Relaxed crystal structures

Hf2Nb2C3As2 (R-3m), relaxed in r2SCAN:
{"group": "R-3m", "cell": {"a": 3.335, "c": 40.235}, "sites": [["C", "3a", 0, 0, 0], ["Hf", "6c", 0, 0, 0.3012], ["C", "6c", 0, 0, 0.3998], ["Nb", "6c", 0, 0, 0.0946], ["As", "6c", 0, 0, 0.4708]]}

Hf2Nb2Ge2C3 (R-3m), relaxed in r2SCAN:
{"group": "R-3m", "cell": {"a": 3.193, "c": 43.343}, "sites": [["C", "3a", 0, 0, 0], ["Hf", "6c", 0, 0, 0.3021], ["C", "6c", 0, 0, 0.3964], ["Nb", "6c", 0, 0, 0.0917], ["Ge", "6c", 0, 0, 0.4722]]}

Hf2Nb2Ge2C3 (P-3m1), relaxed in r2SCAN:
{"group": "P-3m1", "cell": {"a": 3.195, "c": 14.233}, "sites": [["C", "1a", 0, 0, 0], ["Hf", "2d", "1/3", "2/3", 0.0942], ["C", "2d", "2/3", "1/3", 0.1925], ["Nb", "2c", 0, 0, 0.277], ["Ge", "2d", "2/3", "1/3", 0.4283]]}

Hf2Nb4Ge3C4 (P-6m2), relaxed in r2SCAN:
{"group": "P-6m2", "cell": {"a": 3.162, "c": 21.207}, "sites": [["Ge", "1a", 0, 0, 0], ["Nb", "2h", "1/3", "2/3", 0.098], ["C", "2g", 0, 0, 0.1568], ["Hf", "2i", "2/3", "1/3", 0.2224], ["C", "2h", "1/3", "2/3", 0.2871], ["Nb", "2g", 0, 0, 0.3461], ["Ge", "2h", "1/3", "2/3", 0.4435]]}

HfNb2Al2C2 (P-3m1), relaxed in r2SCAN:
{"group": "P-3m1", "cell": {"a": 3.123, "c": 11.907}, "sites": [["Hf", "1a", 0, 0, 0], ["C", "2d", "1/3", "2/3", 0.1175], ["Nb", "2d", "2/3", "1/3", 0.2218], ["Al", "2d", "1/3", "2/3", 0.4102]]}

HfNb2AlC2 (P63/mmc), relaxed in r2SCAN:
{"group": "P6_3/mmc", "cell": {"a": 3.164, "c": 19.219}, "sites": [["Hf", "2a", 0, 0, 0], ["Al", "2b", 0, 0, 0.25], ["Nb", "4f", "1/3", "2/3", 0.135], ["C", "4f", "1/3", "2/3", 0.5727]]}

HfNbC2 (P4/nmm), relaxed in r2SCAN:
{"group": "P4/nmm", "origin": 2, "cell": {"a": 3.225, "c": 9.105}, "sites": [["Hf", "2c", 0.25, 0.25, 0.1271], ["C", "2c", 0.25, 0.25, 0.3781], ["Nb", "2c", 0.25, 0.25, 0.6226], ["C", "2c", 0.25, 0.25, 0.8709]]}

ScHfNb2C4 (P2/m), relaxed in r2SCAN:
{"group": "P2/m", "cell": {"a": 5.555, "b": 3.209, "c": 5.596, "beta": 109.25}, "sites": [["Hf", "1a", 0, 0, 0], ["Sc", "1e", 0.5, 0.5, 0], ["Nb", "1g", 0.5, 0, 0.5], ["Nb", "1f", 0, 0.5, 0.5], ["C", "2m", 0.7558, 0, 0.2619], ["C", "2n", 0.2516, 0.5, 0.2588]]}

HfTiNb2C4 (P2/m), relaxed in r2SCAN:
{"group": "P2/m", "cell": {"a": 5.485, "b": 3.173, "c": 5.499, "beta": 109.35}, "sites": [["Hf", "1a", 0, 0, 0], ["Ti", "1e", 0.5, 0.5, 0], ["Nb", "1g", 0.5, 0, 0.5], ["Nb", "1f", 0, 0.5, 0.5], ["C", "2m", 0.7446, 0, 0.2496], ["C", "2n", 0.2563, 0.5, 0.2533]]}

HfTiNb2C4 (Cmmm), relaxed in r2SCAN:
{"group": "Cmmm", "cell": {"a": 8.947, "b": 6.34, "c": 3.176}, "sites": [["Hf", "2a", 0, 0, 0], ["Ti", "2b", 0.5, 0, 0], ["Nb", "4f", 0.25, 0.25, 0.5], ["C", "4g", 0.2542, 0, 0], ["C", "4j", 0, 0.2581, 0.5]]}

HfTiNb2C4 (I-4m2), relaxed in r2SCAN:
{"group": "I-4m2", "cell": {"a": 4.484, "c": 8.979}, "sites": [["Hf", "2a", 0, 0, 0], ["Nb", "2b", 0, 0, 0.5], ["Ti", "2c", 0, 0.5, 0.25], ["Nb", "2d", 0, 0.5, 0.75], ["C", "4e", 0, 0, 0.251], ["C", "4f", 0, 0.5, 0.0031]]}
